Relaxed crystal structures

BiSb7Te12 (C2/m), relaxed in r2SCAN+rVV10:
{"group": "C2/m", "cell": {"a": 14.898, "b": 17.192, "c": 11.474, "beta": 115.62}, "sites": [["Bi", "4i", 0.1035, 0, 0.8066], ["Sb", "4i", 0.3949, 0, 0.1879], ["Sb", "8j", 0.1004, 0.2498, 0.8055], ["Sb", "8j", 0.146, 0.375, 0.1919], ["Sb", "8j", 0.1477, 0.1257, 0.1908], ["Te", "2a", 0, 0, 0], ["Te", "2b", 0, 0.5, 0], ["Te", "4g", 0, 0.2499, 0], ["Te", "4i", 0.2198, 0, 0.6411], ["Te", "4i", 0.2852, 0, 0.3531], ["Te", "8j", 0.0341, 0.3754, 0.3547], ["Te", "8j", 0.0393, 0.1284, 0.3591], ["Te", "8j", 0.215, 0.2503, 0.6455], ["Te", "8j", 0.2491, 0.3741, -0.0004]]}

BiGeTe3 (P-31m), relaxed in r2SCAN+rVV10:
{"group": "P-31m", "cell": {"a": 7.359, "c": 7.258}, "sites": [["Bi", "2c", "1/3", "2/3", 0], ["Ge", "2e", 0, 0, 0.1661], ["Te", "6k", 0.3349, 0, 0.277]]}

SbSiTe3 (R-3), relaxed in vdW-DF-cx:
{"group": "R-3", "cell": {"a": 7.182, "c": 21.017}, "sites": [["Sb", "6c", 0, 0, 0.1661], ["Si", "6c", 0, 0, 0.445], ["Te", "18f", -0.0017, 0.3347, 0.5939]]}

BiCuTe2 (Pnma), relaxed in r2SCAN+rVV10:
{"group": "Pnma", "cell": {"a": 6.949, "b": 4.354, "c": 15.689}, "sites": [["Bi", "4c", 0.224, 0.25, 0.0514], ["Cu", "4c", 0.2605, 0.25, 0.827], ["Te", "4c", 0.127, 0.25, 0.3981], ["Te", "4c", 0.3939, 0.25, 0.6741]]}

BiCuTe2 (P3m1), relaxed in r2SCAN+rVV10:
{"group": "P3m1", "cell": {"a": 4.363, "c": 7.062}, "sites": [["Bi", "1a", 0, 0, 0], ["Cu", "1c", "2/3", "1/3", 0.3908], ["Te", "1b", "1/3", "2/3", 0.2975], ["Te", "1c", "2/3", "1/3", 0.7569]]}

Sb3AsTe6 (P21/m), relaxed in r2SCAN+rVV10:
{"group": "P2_1/m", "cell": {"a": 13.157, "b": 4.196, "c": 13.163, "beta": 112.34}, "sites": [["Sb", "2e", 0.0626, 0.25, 0.3101], ["Sb", "2e", 0.4157, 0.25, 0.8566], ["Sb", "2e", 0.6474, 0.25, 0.5666], ["As", "2e", 0.8007, 0.25, 0.0378], ["Te", "2e", 0.0518, 0.25, 0.9119], ["Te", "2e", 0.249, 0.25, 0.2529], ["Te", "2e", 0.399, 0.25, 0.0683], ["Te", "2e", 0.4418, 0.25, 0.6136], ["Te", "2e", 0.768, 0.25, 0.2225], ["Te", "2e", 0.8678, 0.25, 0.5258]]}

Sb3AsTe6 (Cm), relaxed in r2SCAN+rVV10:
{"group": "Cm", "cell": {"a": 20.622, "b": 4.228, "c": 7.333, "beta": 96.88}, "sites": [["As", "2a", 0.097, 0, 0.699], ["Sb", "2a", 0.5869, 0, 0.2046], ["Sb", "2a", 0.9052, 0, 0.3078], ["Sb", "2a", 0.396, 0, 0.8064], ["Te", "2a", -0.0038, 0, -0.0016], ["Te", "2a", 0.5001, 0, 0.5162], ["Te", "2a", 0.1711, 0, 0.412], ["Te", "2a", 0.6692, 0, 0.8823], ["Te", "2a", 0.8153, 0, 0.6078], ["Te", "2a", 0.3167, 0, 0.1175]]}

BiSb3Te6 (Cm), relaxed in r2SCAN+rVV10:
{"group": "Cm", "cell": {"a": 20.898, "b": 4.312, "c": 7.472, "beta": 96.82}, "sites": [["Bi", "2a", 0.097, 0, 0.699], ["Sb", "2a", 0.6009, 0, 0.1969], ["Sb", "2a", 0.904, 0, 0.3013], ["Sb", "2a", 0.409, 0, 0.8013], ["Te", "2a", 0.0021, 0, 0.0031], ["Te", "2a", 0.5006, 0, 0.4964], ["Te", "2a", 0.1816, 0, 0.3857], ["Te", "2a", 0.6822, 0, 0.9], ["Te", "2a", 0.8258, 0, 0.6101], ["Te", "2a", 0.3254, 0, 0.106]]}

BiGeTe3 (R-3), relaxed in r2SCAN+rVV10:
{"group": "R-3", "cell": {"a": 7.362, "c": 21.681}, "sites": [["Bi", "6c", 0, 0, 0.1667], ["Ge", "6c", 0, 0, 0.4444], ["Te", "18f", 0.0004, 0.335, 0.5927]]}
